Relaxed structures from a DFT study of NH on S's site in free-standing monolayer 2H-MoS2

They can include metastable forms and reference structures, such as a clean host or a free molecule. Learned potentials proposed many of the starting structures, and made any amorphous part.

A slab (HMo36NS71, charge +2), relaxed in r2SCAN+rVV10:
109
Lattice="19.0338 0 0 -9.5169 16.4837 0 0 0 19" pbc="T T F"
S 15.818 1.808 7.543
S 12.662 1.836 7.62
S 1.619 4.587 7.65
S 14.273 4.62 7.631
S 3.189 7.353 7.64
S 4.771 10.088 7.646
S 3.162 12.814 7.64
S 6.363 12.819 7.65
S 4.743 15.548 7.613
S 7.964 15.544 7.622
S 1.561 15.562 7.637
S 0.003 1.842 7.663
S 6.325 1.835 7.676
S 9.498 1.834 7.651
S 3.133 1.868 7.701
S -1.58 4.596 7.665
S 4.789 4.576 7.65
S 7.947 4.583 7.657
S 11.109 4.596 7.66
S -3.19 7.304 7.681
S 0.008 7.308 7.669
S 6.369 7.338 7.65
S 9.537 7.338 7.673
S 12.699 7.337 7.695
S -4.764 10.062 7.71
S -1.6 10.051 7.693
S 1.578 10.072 7.658
S 7.953 10.082 7.668
S 11.115 10.078 7.697
S -6.358 12.824 7.709
S -3.197 12.814 7.696
S -0.023 12.811 7.665
S 9.532 12.821 7.688
S -7.957 15.564 7.674
S -4.794 15.581 7.701
S -1.615 15.566 7.671
Mo 15.862 -0.001 9.148
Mo 17.365 2.717 9.1
Mo 3.127 0.037 9.247
Mo 6.326 0.011 9.238
Mo 9.506 0.002 9.208
Mo 12.682 -0.001 9.173
Mo 19.011 0.017 9.183
Mo 14.28 2.747 9.156
Mo 4.747 2.762 9.236
Mo 7.925 2.754 9.219
Mo 11.097 2.75 9.199
Mo 0.066 5.469 9.238
Mo 3.223 5.525 9.195
Mo 6.366 5.505 9.209
Mo 9.526 5.5 9.222
Mo 12.696 5.492 9.234
Mo 15.861 5.461 9.2
Mo -1.573 8.198 9.239
Mo 1.596 8.24 9.216
Mo 7.943 8.249 9.222
Mo 11.109 8.244 9.25
Mo 4.778 8.259 9.201
Mo -0.002 10.98 9.226
Mo 3.175 10.99 9.204
Mo 6.353 10.996 9.212
Mo 9.521 10.993 9.246
Mo -1.598 13.736 9.232
Mo 1.579 13.734 9.202
Mo 4.756 13.733 9.189
Mo 7.931 13.741 9.225
Mo 1.552 2.829 9.26
Mo -4.752 8.227 9.269
Mo -3.177 10.979 9.257
Mo 12.687 10.989 9.266
Mo -4.776 13.745 9.259
Mo 11.09 13.75 9.266
N -0.211 2.532 10.623
S 12.697 1.831 10.729
S 15.838 1.806 10.695
S 14.308 4.541 10.748
S 1.591 15.573 10.749
S 4.76 15.572 10.723
S 7.921 15.617 10.732
S 6.339 1.846 10.788
S 9.518 1.832 10.765
S 3.121 1.874 10.799
S 4.79 4.605 10.773
S 7.939 4.585 10.775
S 11.102 4.565 10.774
S 1.709 4.656 10.782
S -3.139 7.25 10.779
S 0.026 7.296 10.787
S 6.353 7.337 10.768
S 9.514 7.323 10.79
S 12.686 7.311 10.808
S 3.206 7.354 10.761
S -1.576 10.049 10.792
S -4.754 10.067 10.82
S 1.597 10.073 10.771
S 4.765 10.084 10.764
S 7.924 10.076 10.785
S 11.098 10.072 10.814
S -6.353 12.83 10.819
S -3.173 12.825 10.804
S 0.004 12.821 10.775
S 3.172 12.826 10.754
S 6.33 12.828 10.764
S 9.498 12.824 10.801
S -7.99 15.632 10.779
S -4.786 15.593 10.801
S -1.589 15.576 10.781
S -1.091 4.082 10.973
H -0.291 1.944 11.457

A slab (HMo36NS71, charge +2, net moment 2 μB), relaxed in r2SCAN+rVV10:
109
Lattice="19.0338 0 0 -9.5169 16.4837 0 0 0 19" pbc="T T F"
S -0.001 1.832 7.633
S 3.184 1.835 7.745
S 15.853 1.831 7.746
S -1.59 4.586 7.746
S 1.594 4.581 7.746
S -7.929 15.556 7.745
S 7.933 15.56 7.746
S 6.347 1.831 7.788
S 9.516 1.835 7.8
S 12.691 1.835 7.79
S 4.762 4.583 7.784
S 7.936 4.581 7.802
S 11.103 4.576 7.802
S 14.269 4.582 7.785
S -3.175 7.322 7.79
S -0.001 7.336 7.774
S 3.179 7.326 7.789
S 6.347 7.323 7.802
S 9.516 7.327 7.807
S 12.691 7.327 7.802
S -4.762 10.073 7.799
S -1.584 10.075 7.794
S 1.589 10.071 7.794
S 4.759 10.073 7.8
S 7.935 10.072 7.802
S 11.103 10.068 7.801
S -6.343 12.818 7.788
S -3.17 12.815 7.793
S -0.001 12.821 7.795
S 3.176 12.819 7.794
S 6.348 12.815 7.79
S 9.515 12.816 7.784
S -4.752 15.564 7.772
S -1.58 15.569 7.793
S 1.585 15.565 7.794
S 4.749 15.565 7.775
Mo 3.161 0.006 9.305
Mo 12.693 0.002 9.342
Mo 15.873 0.001 9.308
Mo 0.004 0.052 9.258
Mo -1.545 2.723 9.257
Mo 1.544 2.718 9.257
Mo 4.746 2.747 9.33
Mo 14.295 2.747 9.332
Mo -3.162 5.477 9.332
Mo 0.004 5.484 9.307
Mo 3.161 5.481 9.331
Mo -1.587 8.237 9.342
Mo 1.586 8.232 9.341
Mo 0.004 10.989 9.35
Mo -7.937 13.747 9.33
Mo -4.758 13.742 9.34
Mo -1.59 13.738 9.349
Mo 1.589 13.733 9.35
Mo 4.767 13.742 9.342
Mo 7.936 13.753 9.331
Mo -3.177 16.481 9.34
Mo 9.521 0.002 9.352
Mo 7.924 2.748 9.353
Mo 11.109 2.743 9.354
Mo 6.342 5.488 9.353
Mo 9.521 5.495 9.361
Mo 12.691 5.493 9.354
Mo -4.752 8.239 9.354
Mo 4.76 8.239 9.354
Mo 7.928 8.243 9.36
Mo 11.105 8.238 9.36
Mo -6.349 10.994 9.353
Mo -3.172 10.984 9.351
Mo 3.171 10.99 9.352
Mo 6.348 10.989 9.354
Mo 9.521 10.995 9.353
N -0.003 1.834 10.35
S 3.111 1.834 10.855
S 6.324 1.828 10.896
S 9.515 1.832 10.908
S 12.714 1.832 10.898
S 15.928 1.83 10.856
S -1.552 4.521 10.856
S 1.556 4.517 10.856
S 4.739 4.569 10.894
S 7.928 4.576 10.912
S 11.11 4.572 10.912
S 14.292 4.569 10.896
S -3.161 7.304 10.898
S -0.001 7.302 10.885
S 3.165 7.307 10.897
S 6.34 7.319 10.912
S 9.516 7.327 10.916
S 12.699 7.323 10.912
S -4.759 10.075 10.908
S -1.582 10.067 10.902
S 1.586 10.062 10.903
S 4.757 10.074 10.908
S 7.935 10.081 10.912
S 11.104 10.077 10.911
S -6.352 12.84 10.896
S -3.178 12.822 10.902
S -0.002 12.822 10.905
S 3.182 12.826 10.903
S 6.357 12.836 10.897
S 9.516 12.843 10.894
S -7.964 15.62 10.855
S -4.781 15.581 10.884
S -1.59 15.571 10.902
S 1.594 15.567 10.903
S 4.779 15.581 10.886
S 7.969 15.625 10.857
H -0.005 1.836 11.367

A slab (HMo36NS71), relaxed in r2SCAN+rVV10:
109
Lattice="19.0338 0 0 -9.5169 16.4837 0 0 0 19" pbc="T T F"
S 0.003 1.831 7.633
S 3.183 1.834 7.749
S 15.854 1.834 7.744
S -1.592 4.586 7.745
S 1.594 4.584 7.749
S 7.93 15.558 7.747
S 6.346 1.834 7.792
S 9.517 1.833 7.799
S 12.689 1.834 7.788
S 4.763 4.58 7.787
S 7.932 4.579 7.802
S 11.102 4.58 7.8
S 14.272 4.581 7.783
S -3.175 7.326 7.789
S 0.001 7.335 7.775
S 3.176 7.324 7.791
S 6.347 7.326 7.802
S 9.517 7.326 7.806
S 12.688 7.327 7.801
S -4.76 10.072 7.8
S -1.587 10.075 7.794
S 1.589 10.074 7.794
S 4.762 10.071 7.8
S 7.932 10.072 7.802
S 11.103 10.072 7.803
S -6.346 12.818 7.792
S -3.171 12.818 7.795
S 0 12.82 7.796
S 3.173 12.817 7.793
S 6.348 12.818 7.79
S 9.518 12.816 7.786
S -7.927 15.558 7.75
S -4.749 15.563 7.777
S -1.584 15.568 7.795
S 1.584 15.568 7.793
S 4.752 15.562 7.773
Mo 3.165 0.005 9.311
Mo 6.34 0.001 9.344
Mo 12.696 0.001 9.341
Mo 15.871 0.005 9.306
Mo 0.001 0.051 9.259
Mo -1.542 2.722 9.256
Mo 1.543 2.721 9.26
Mo 4.743 2.746 9.335
Mo 14.293 2.746 9.33
Mo -3.163 5.481 9.33
Mo 0 5.484 9.308
Mo 3.164 5.48 9.334
Mo -1.584 8.236 9.342
Mo 1.585 8.236 9.343
Mo -4.761 13.74 9.345
Mo 1.589 13.736 9.35
Mo 4.764 13.74 9.341
Mo -7.937 13.751 9.334
Mo 7.939 13.751 9.333
Mo 9.518 0 9.352
Mo 7.928 2.746 9.355
Mo 11.109 2.746 9.353
Mo 6.341 5.492 9.355
Mo 9.518 5.493 9.36
Mo 12.694 5.492 9.352
Mo -4.755 8.238 9.354
Mo 4.757 8.237 9.355
Mo 7.931 8.242 9.361
Mo 11.104 8.242 9.36
Mo -6.346 10.993 9.356
Mo -3.172 10.988 9.353
Mo 0.001 10.987 9.351
Mo 3.174 10.988 9.352
Mo 6.347 10.993 9.354
Mo 9.517 10.994 9.355
Mo -1.587 13.736 9.351
N -0.001 1.832 10.351
S 3.108 1.834 10.86
S 6.325 1.832 10.901
S 9.519 1.83 10.909
S 12.712 1.831 10.896
S 15.928 1.834 10.855
S -1.556 4.521 10.857
S 1.554 4.52 10.858
S 4.741 4.568 10.898
S 7.926 4.575 10.913
S 11.11 4.575 10.911
S 14.294 4.568 10.894
S -3.161 7.306 10.898
S 0 7.302 10.887
S 3.162 7.307 10.899
S 6.34 7.322 10.913
S 9.518 7.325 10.916
S 12.695 7.322 10.912
S -4.757 10.072 10.91
S -1.584 10.065 10.904
S 1.586 10.066 10.904
S 4.759 10.073 10.909
S 7.931 10.079 10.913
S 11.103 10.079 10.913
S -6.355 12.838 10.901
S -3.177 12.824 10.905
S 0.002 12.82 10.906
S 3.179 12.825 10.903
S 6.356 12.839 10.899
S 9.517 12.841 10.898
S -7.965 15.624 10.859
S -4.778 15.58 10.889
S -1.591 15.57 10.905
S 1.595 15.57 10.903
S 4.781 15.58 10.884
S 7.966 15.625 10.857
H -0.002 1.835 11.367

A slab (HMo36NS71, charge +1, net moment 1 μB), relaxed in r2SCAN+rVV10:
109
Lattice="19.0338 0 0 -9.5169 16.4837 0 0 0 19" pbc="T T F"
S 0 1.832 7.635
S 3.182 1.835 7.748
S 15.853 1.834 7.749
S -1.592 4.585 7.749
S 1.594 4.585 7.748
S -7.928 15.559 7.748
S 7.93 15.559 7.748
S 6.347 1.834 7.791
S 9.518 1.834 7.802
S 12.689 1.835 7.792
S 4.764 4.581 7.786
S 7.933 4.58 7.803
S 11.103 4.58 7.804
S 14.272 4.581 7.788
S -3.175 7.325 7.792
S 0.001 7.335 7.776
S 3.176 7.325 7.791
S 6.347 7.326 7.803
S 9.518 7.326 7.808
S 12.688 7.326 7.804
S -4.76 10.072 7.801
S -1.587 10.075 7.795
S 1.589 10.075 7.795
S 4.762 10.072 7.801
S 7.932 10.071 7.803
S 11.104 10.071 7.803
S -6.346 12.818 7.791
S -3.171 12.818 7.795
S 0.001 12.821 7.797
S 3.173 12.819 7.795
S 6.348 12.818 7.792
S 9.518 12.815 7.787
S -4.75 15.563 7.775
S -1.583 15.568 7.795
S 1.585 15.568 7.796
S 4.751 15.563 7.777
Mo 3.164 0.005 9.307
Mo 6.34 0.001 9.341
Mo 12.696 0.001 9.343
Mo 15.872 0.005 9.308
Mo 0.001 0.051 9.258
Mo -1.542 2.722 9.258
Mo 1.543 2.722 9.258
Mo 4.743 2.746 9.331
Mo 14.293 2.746 9.333
Mo -3.162 5.481 9.332
Mo 0.001 5.484 9.307
Mo 3.164 5.481 9.331
Mo -1.584 8.236 9.342
Mo 1.586 8.236 9.342
Mo 0.001 10.987 9.35
Mo -4.762 13.741 9.341
Mo -1.587 13.737 9.35
Mo 1.589 13.737 9.35
Mo 4.764 13.741 9.342
Mo -7.937 13.751 9.331
Mo 7.939 13.751 9.332
Mo 9.518 0.001 9.352
Mo 7.927 2.747 9.354
Mo 11.109 2.747 9.354
Mo 6.341 5.492 9.353
Mo 9.518 5.494 9.361
Mo 12.694 5.492 9.354
Mo -4.755 8.238 9.354
Mo 4.757 8.238 9.354
Mo 7.931 8.242 9.36
Mo 11.105 8.242 9.36
Mo -6.346 10.993 9.354
Mo -3.172 10.988 9.351
Mo 3.174 10.989 9.352
Mo 6.348 10.993 9.354
Mo 9.518 10.994 9.353
N 0.001 1.832 10.349
S 3.108 1.833 10.855
S 6.324 1.831 10.896
S 9.517 1.831 10.907
S 12.712 1.831 10.897
S 15.928 1.833 10.856
S -1.554 4.521 10.856
S 1.556 4.521 10.855
S 4.741 4.568 10.893
S 7.926 4.575 10.91
S 11.11 4.575 10.911
S 14.294 4.568 10.895
S -3.161 7.307 10.896
S 0.001 7.302 10.884
S 3.163 7.307 10.896
S 6.34 7.322 10.91
S 9.518 7.326 10.915
S 12.696 7.323 10.911
S -4.757 10.074 10.907
S -1.584 10.066 10.901
S 1.586 10.066 10.901
S 4.759 10.073 10.906
S 7.932 10.08 10.91
S 11.104 10.08 10.91
S -6.354 12.839 10.895
S -3.177 12.825 10.901
S 0.001 12.82 10.903
S 3.179 12.825 10.901
S 6.357 12.839 10.896
S 9.518 12.841 10.894
S -7.964 15.624 10.855
S -4.779 15.58 10.883
S -1.592 15.571 10.901
S 1.594 15.57 10.901
S 4.781 15.58 10.884
S 7.966 15.624 10.855
H 0 1.832 11.365

A slab (HMo36NS71), relaxed in HSE06:
109
Lattice="18.902 0 0 -9.451 16.3696 0 0 0 19" pbc="T T F"
S 0.001 1.818 7.644
S 3.16 1.821 7.753
S 6.302 1.822 7.794
S 9.451 1.821 7.803
S 12.601 1.822 7.792
S 15.744 1.822 7.751
S 4.73 4.549 7.79
S 7.877 4.548 7.806
S 11.025 4.549 7.805
S 14.172 4.55 7.788
S -1.581 4.553 7.751
S 1.582 4.553 7.753
S -3.153 7.275 7.793
S 0 7.285 7.779
S 3.154 7.274 7.794
S 6.303 7.275 7.806
S 9.451 7.275 7.81
S 12.599 7.276 7.805
S -4.728 10.003 7.804
S -1.577 10.005 7.798
S 1.577 10.005 7.798
S 4.728 10.002 7.803
S 7.877 10.002 7.806
S 11.026 10.002 7.806
S -6.302 12.729 7.795
S -3.15 12.73 7.798
S 0 12.732 7.799
S 3.15 12.729 7.797
S 6.303 12.729 7.793
S 9.452 12.726 7.789
S -7.873 15.451 7.753
S -4.717 15.455 7.78
S -1.573 15.46 7.798
S 1.573 15.46 7.797
S 4.718 15.455 7.778
S 7.875 15.451 7.752
Mo 0.001 0.05 9.258
Mo 3.143 0.005 9.306
Mo 6.296 0.002 9.339
Mo 9.451 0.001 9.347
Mo 12.607 0.002 9.336
Mo 15.76 0.005 9.304
Mo -1.532 2.703 9.256
Mo 1.532 2.703 9.258
Mo 4.71 2.728 9.329
Mo 7.872 2.728 9.35
Mo 11.031 2.728 9.348
Mo 14.192 2.728 9.326
Mo -3.142 5.443 9.327
Mo 0 5.447 9.305
Mo 3.142 5.443 9.329
Mo 6.297 5.454 9.35
Mo 12.605 5.454 9.348
Mo -4.723 8.181 9.349
Mo -1.574 8.179 9.338
Mo 1.574 8.179 9.338
Mo 4.724 8.181 9.35
Mo -3.151 10.912 9.348
Mo 0 10.911 9.346
Mo 3.152 10.912 9.347
Mo 6.303 10.917 9.349
Mo 9.451 10.917 9.349
Mo -4.729 13.645 9.339
Mo -1.576 13.642 9.346
Mo 1.577 13.642 9.345
Mo 4.73 13.645 9.337
Mo -7.883 13.655 9.329
Mo 7.884 13.655 9.328
Mo 9.451 5.456 9.355
Mo 7.875 8.185 9.356
Mo 11.027 8.185 9.356
Mo -6.302 10.917 9.35
N 0 1.818 10.344
S 3.089 1.82 10.848
S 15.814 1.82 10.845
S -1.546 4.493 10.846
S 1.545 4.492 10.847
S -7.908 15.513 10.847
S 7.908 15.513 10.846
S 6.281 1.819 10.886
S 9.452 1.818 10.895
S 12.622 1.819 10.884
S 4.709 4.537 10.885
S 7.871 4.544 10.9
S 11.032 4.544 10.899
S 14.194 4.537 10.883
S -3.14 7.257 10.885
S 0 7.252 10.874
S 3.14 7.257 10.886
S 6.296 7.272 10.9
S 9.451 7.275 10.904
S 12.607 7.272 10.899
S -4.725 10.003 10.896
S -1.574 9.996 10.891
S 1.575 9.996 10.891
S 4.725 10.004 10.896
S 7.876 10.01 10.9
S 11.026 10.01 10.9
S -6.311 12.749 10.886
S -3.155 12.736 10.891
S 0.001 12.732 10.892
S 3.157 12.736 10.89
S 6.311 12.75 10.885
S 9.451 12.751 10.884
S -4.745 15.472 10.875
S -1.581 15.463 10.891
S 1.583 15.463 10.89
S 4.746 15.472 10.873
H -0.003 1.819 11.356

A slab (HMo36NS71, charge -1, net moment 1 μB), relaxed in r2SCAN+rVV10:
109
Lattice="19.0338 0 0 -9.5169 16.4837 0 0 0 19" pbc="T T F"
S -0.001 1.831 7.636
S 3.184 1.832 7.754
S 6.348 1.834 7.802
S 9.517 1.834 7.813
S 12.687 1.833 7.801
S 15.851 1.834 7.753
S -1.594 4.586 7.753
S 1.595 4.587 7.753
S 4.764 4.582 7.796
S 7.933 4.579 7.815
S 11.103 4.58 7.816
S 14.27 4.582 7.797
S -3.175 7.326 7.801
S 0 7.337 7.785
S 3.177 7.325 7.801
S 6.348 7.327 7.815
S 9.517 7.326 7.82
S 12.688 7.325 7.815
S -4.761 10.072 7.813
S -1.587 10.074 7.806
S 1.589 10.075 7.806
S 4.761 10.072 7.813
S 7.932 10.069 7.815
S 11.104 10.071 7.815
S -6.346 12.816 7.802
S -3.17 12.818 7.807
S -0.001 12.82 7.809
S 3.171 12.817 7.806
S 6.347 12.817 7.801
S 9.516 12.814 7.796
S -7.926 15.557 7.754
S -4.75 15.562 7.785
S -1.583 15.567 7.807
S 1.585 15.568 7.806
S 4.749 15.562 7.785
S 7.928 15.555 7.754
Mo 0 0.05 9.26
Mo 3.163 0.005 9.314
Mo 15.871 0.005 9.313
Mo -1.543 2.722 9.26
Mo 1.543 2.721 9.26
Mo 4.742 2.745 9.34
Mo 14.293 2.744 9.34
Mo -3.161 5.48 9.34
Mo 0 5.483 9.313
Mo 3.163 5.481 9.339
Mo -7.938 13.751 9.34
Mo 7.938 13.75 9.339
Mo 6.339 0.001 9.352
Mo 9.517 0 9.363
Mo 12.696 0.001 9.351
Mo 7.927 2.746 9.365
Mo 11.108 2.746 9.365
Mo 6.341 5.492 9.364
Mo 9.517 5.493 9.372
Mo 12.694 5.491 9.364
Mo -4.755 8.238 9.365
Mo -1.584 8.235 9.351
Mo 1.586 8.235 9.351
Mo 4.756 8.237 9.365
Mo 7.931 8.241 9.372
Mo 11.104 8.241 9.372
Mo -6.346 10.993 9.365
Mo -3.173 10.988 9.363
Mo 0 10.987 9.361
Mo 3.173 10.988 9.362
Mo 6.347 10.993 9.365
Mo 9.517 10.993 9.364
Mo -4.763 13.74 9.352
Mo -1.587 13.737 9.361
Mo 1.588 13.736 9.361
Mo 4.763 13.74 9.351
N -0.001 1.832 10.348
S 3.105 1.833 10.861
S 6.323 1.832 10.905
S 9.516 1.831 10.917
S 12.712 1.83 10.905
S 15.931 1.833 10.86
S -1.553 4.517 10.86
S 1.555 4.518 10.86
S 4.739 4.568 10.902
S 7.925 4.574 10.921
S 11.111 4.575 10.921
S 14.295 4.567 10.902
S -3.16 7.306 10.905
S 0 7.299 10.891
S 3.161 7.305 10.905
S 6.34 7.322 10.921
S 9.517 7.326 10.926
S 12.696 7.321 10.921
S -4.758 10.073 10.917
S -1.585 10.064 10.911
S 1.586 10.065 10.911
S 4.758 10.073 10.917
S 7.931 10.079 10.921
S 11.104 10.08 10.921
S -6.356 12.839 10.905
S -3.178 12.825 10.911
S 0 12.82 10.914
S 3.179 12.824 10.911
S 6.357 12.84 10.905
S 9.516 12.843 10.902
S -7.966 15.625 10.861
S -4.782 15.581 10.892
S -1.593 15.57 10.911
S 1.595 15.571 10.911
S 4.781 15.581 10.891
S 7.967 15.624 10.86
H 0 1.832 11.364

A slab (HMo36NS71, charge -2, net moment 2 μB), relaxed in r2SCAN+rVV10:
109
Lattice="19.0338 0 0 -9.5169 16.4837 0 0 0 19" pbc="T T F"
S 0.001 1.83 7.639
S 3.186 1.833 7.76
S 6.348 1.833 7.811
S 9.518 1.833 7.824
S 12.687 1.834 7.811
S 15.849 1.833 7.76
S -1.594 4.588 7.76
S 1.595 4.588 7.76
S 4.765 4.581 7.806
S 7.933 4.579 7.827
S 11.102 4.579 7.827
S 14.27 4.581 7.806
S -3.176 7.326 7.811
S 0.001 7.337 7.794
S 3.177 7.326 7.811
S 6.348 7.326 7.827
S 9.518 7.325 7.832
S 12.687 7.326 7.827
S -4.76 10.071 7.824
S -1.587 10.075 7.817
S 1.588 10.075 7.817
S 4.761 10.071 7.824
S 7.932 10.07 7.827
S 11.103 10.07 7.827
S -6.345 12.816 7.812
S -3.17 12.817 7.817
S 0.001 12.82 7.819
S 3.171 12.817 7.817
S 6.346 12.816 7.811
S 9.518 12.813 7.807
S -7.926 15.555 7.761
S -4.747 15.561 7.794
S -1.582 15.567 7.817
S 1.584 15.567 7.817
S 4.749 15.561 7.794
S 7.927 15.555 7.76
Mo 0.001 0.049 9.262
Mo 3.163 0.005 9.319
Mo 15.872 0.005 9.318
Mo -1.542 2.721 9.262
Mo 1.543 2.721 9.262
Mo 4.742 2.744 9.347
Mo 14.293 2.744 9.346
Mo -3.161 5.481 9.346
Mo 0.001 5.483 9.318
Mo 3.162 5.48 9.347
Mo -7.936 13.751 9.347
Mo 7.938 13.751 9.347
Mo 6.34 0.001 9.359
Mo 9.518 0 9.371
Mo 12.696 0.001 9.359
Mo 7.927 2.746 9.374
Mo 11.109 2.746 9.373
Mo 6.341 5.491 9.373
Mo 9.518 5.493 9.382
Mo 12.694 5.491 9.373
Mo -4.755 8.237 9.373
Mo -1.584 8.235 9.359
Mo 1.586 8.235 9.359
Mo 4.756 8.237 9.374
Mo 7.931 8.241 9.382
Mo 11.104 8.241 9.382
Mo -6.346 10.993 9.374
Mo -3.172 10.988 9.371
Mo 0.001 10.987 9.369
Mo 3.174 10.988 9.371
Mo 6.347 10.993 9.374
Mo 9.518 10.993 9.373
Mo -4.762 13.739 9.359
Mo -1.586 13.736 9.369
Mo 1.588 13.736 9.369
Mo 4.764 13.74 9.359
N 0 1.831 10.346
S 3.103 1.833 10.863
S 6.322 1.83 10.911
S 9.518 1.83 10.924
S 12.713 1.83 10.911
S 15.932 1.833 10.863
S -1.553 4.516 10.863
S 1.554 4.516 10.863
S 4.738 4.566 10.907
S 7.925 4.574 10.928
S 11.111 4.574 10.928
S 14.297 4.566 10.907
S -3.16 7.305 10.911
S 0.001 7.297 10.896
S 3.161 7.305 10.911
S 6.339 7.321 10.928
S 9.518 7.325 10.934
S 12.696 7.321 10.928
S -4.757 10.073 10.924
S -1.584 10.064 10.918
S 1.586 10.064 10.917
S 4.758 10.073 10.924
S 7.932 10.08 10.928
S 11.103 10.08 10.928
S -6.356 12.84 10.911
S -3.178 12.825 10.918
S 0.001 12.82 10.92
S 3.18 12.825 10.918
S 6.357 12.84 10.911
S 9.518 12.844 10.907
S -7.967 15.627 10.863
S -4.782 15.581 10.896
S -1.593 15.57 10.918
S 1.595 15.57 10.918
S 4.783 15.581 10.896
S 7.969 15.627 10.863
H 0 1.831 11.361

A slab (HMo36NS71), relaxed in rev-vdW-DF2:
109
Lattice="19.0201 0 0 -9.5101 16.4719 0 0 0 19" pbc="T T F"
S 0.002 1.83 7.62
S 3.181 1.833 7.731
S 15.84 1.833 7.727
S -1.592 4.584 7.727
S 1.592 4.582 7.731
S -7.921 15.547 7.732
S 7.924 15.546 7.729
S 6.342 1.833 7.775
S 9.51 1.832 7.784
S 12.678 1.833 7.771
S 4.76 4.578 7.77
S 7.926 4.577 7.787
S 11.093 4.577 7.785
S 14.259 4.579 7.766
S -3.174 7.322 7.773
S 0 7.331 7.758
S 3.174 7.321 7.774
S 6.342 7.321 7.787
S 9.51 7.321 7.792
S 12.677 7.322 7.786
S -4.757 10.065 7.785
S -1.587 10.068 7.779
S 1.587 10.068 7.779
S 4.758 10.064 7.785
S 7.926 10.064 7.787
S 11.095 10.065 7.788
S -6.341 12.808 7.776
S -3.169 12.809 7.78
S -0.001 12.811 7.781
S 3.169 12.808 7.778
S 6.342 12.808 7.773
S 9.51 12.805 7.77
S -4.746 15.552 7.761
S -1.583 15.557 7.78
S 1.582 15.556 7.778
S 4.747 15.551 7.757
Mo 0 0.049 9.255
Mo 3.162 0.006 9.305
Mo 6.335 0.002 9.34
Mo 9.511 0.001 9.349
Mo 12.686 0.001 9.337
Mo 15.859 0.005 9.301
Mo -1.543 2.721 9.252
Mo 1.543 2.721 9.256
Mo 4.74 2.744 9.33
Mo 11.1 2.745 9.349
Mo 14.281 2.744 9.325
Mo -3.162 5.478 9.326
Mo -0.001 5.481 9.302
Mo 3.161 5.477 9.329
Mo 12.683 5.489 9.349
Mo -1.584 8.23 9.338
Mo 1.584 8.23 9.339
Mo -3.171 10.98 9.35
Mo 0 10.979 9.348
Mo 3.171 10.981 9.349
Mo -7.932 13.741 9.329
Mo -4.759 13.73 9.341
Mo -1.586 13.727 9.349
Mo 1.587 13.727 9.347
Mo 4.76 13.73 9.337
Mo 7.932 13.741 9.328
Mo 7.921 2.745 9.352
Mo 6.336 5.488 9.351
Mo 9.51 5.49 9.358
Mo -4.753 8.232 9.351
Mo 4.753 8.232 9.352
Mo 7.924 8.236 9.358
Mo 11.096 8.236 9.358
Mo -6.342 10.985 9.352
Mo 6.342 10.985 9.351
Mo 9.51 10.986 9.351
N -0.002 1.831 10.354
S 3.106 1.833 10.867
S 6.32 1.831 10.909
S 9.512 1.83 10.918
S 12.703 1.831 10.904
S 15.914 1.833 10.862
S -1.556 4.52 10.864
S 1.553 4.519 10.865
S 4.738 4.566 10.905
S 7.92 4.572 10.922
S 11.101 4.572 10.92
S 14.282 4.565 10.901
S -3.16 7.301 10.906
S 0 7.296 10.894
S 3.159 7.302 10.907
S 6.335 7.317 10.922
S 9.51 7.321 10.926
S 12.685 7.317 10.921
S -4.754 10.065 10.919
S -1.584 10.058 10.913
S 1.585 10.058 10.913
S 4.755 10.066 10.918
S 7.925 10.073 10.922
S 11.094 10.072 10.922
S -6.351 12.83 10.909
S -3.176 12.815 10.914
S 0.001 12.811 10.915
S 3.177 12.816 10.912
S 6.351 12.83 10.907
S 9.509 12.832 10.905
S -7.959 15.612 10.866
S -4.776 15.569 10.897
S -1.591 15.56 10.914
S 1.593 15.56 10.911
S 4.777 15.57 10.892
S 7.959 15.612 10.864
H -0.002 1.834 11.38
